Relaxed crystal structures

W7MoSe16 (P-6m2), relaxed in r2SCAN+D4:
{"group": "P-6m2", "cell": {"a": 6.616, "c": 13.211}, "sites": [["W", "1a", 0, 0, 0], ["W", "3j", 0.5, 0.5, 0], ["W", "3k", 0.8327, 0.1673, 0.5], ["Mo", "1d", "1/3", "2/3", 0.5], ["Se", "2g", 0, 0, 0.3746], ["Se", "2h", "1/3", "2/3", 0.1258], ["Se", "6n", 0.5001, 0.4999, 0.3742], ["Se", "6n", 0.8333, 0.1667, 0.1258]]}

GeAs2 (Pbam), relaxed in r2SCAN+D4:
{"group": "Pbam", "cell": {"a": 10.366, "b": 15.046, "c": 3.72}, "sites": [["Ge", "4g", 0.0836, 0.1423, 0], ["Ge", "4h", 0.1991, 0.7675, 0.5], ["As", "4g", 0.1539, 0.2961, 0], ["As", "4g", 0.2274, 0.5436, 0], ["As", "4h", 0.0566, 0.8975, 0.5], ["As", "4h", 0.1044, 0.6137, 0.5]]}

Si2Se (Cmcm), relaxed in r2SCAN+D4:
{"group": "Cmcm", "cell": {"a": 3.907, "b": 19.568, "c": 3.602}, "sites": [["Si", "4c", 0, 0.0368, 0.25], ["Si", "4c", 0, 0.6041, 0.25], ["Se", "4c", 0, 0.3214, 0.25]]}

Sb2AsS2 (C2/m), relaxed in r2SCAN+D4:
{"group": "C2/m", "cell": {"a": 10.919, "b": 3.948, "c": 12.787, "beta": 116.4}, "sites": [["Sb", "4i", 0.0494, 0, 0.3304], ["Sb", "4i", 0.1917, 0, 0.1011], ["As", "4i", 0.3956, 0, 0.5121], ["S", "4i", 0.2031, 0, 0.7375], ["S", "4i", 0.399, 0, 0.0739]]}

AlGeSe3 (P-31m), relaxed in r2SCAN+D4:
{"group": "P-31m", "cell": {"a": 6.362, "c": 6.742}, "sites": [["Al", "2c", "1/3", "2/3", 0], ["Ge", "2e", 0, 0, 0.1727], ["Se", "6k", 0.3641, 0, 0.2421]]}

AlGeSe3 (R-3), relaxed in r2SCAN+D4:
{"group": "R-3", "cell": {"a": 6.364, "c": 19.927}, "sites": [["Al", "6c", 0, 0, 0.3336], ["Ge", "6c", 0, 0, 0.0586], ["Se", "18f", 0.3652, 0.0013, 0.0817]]}
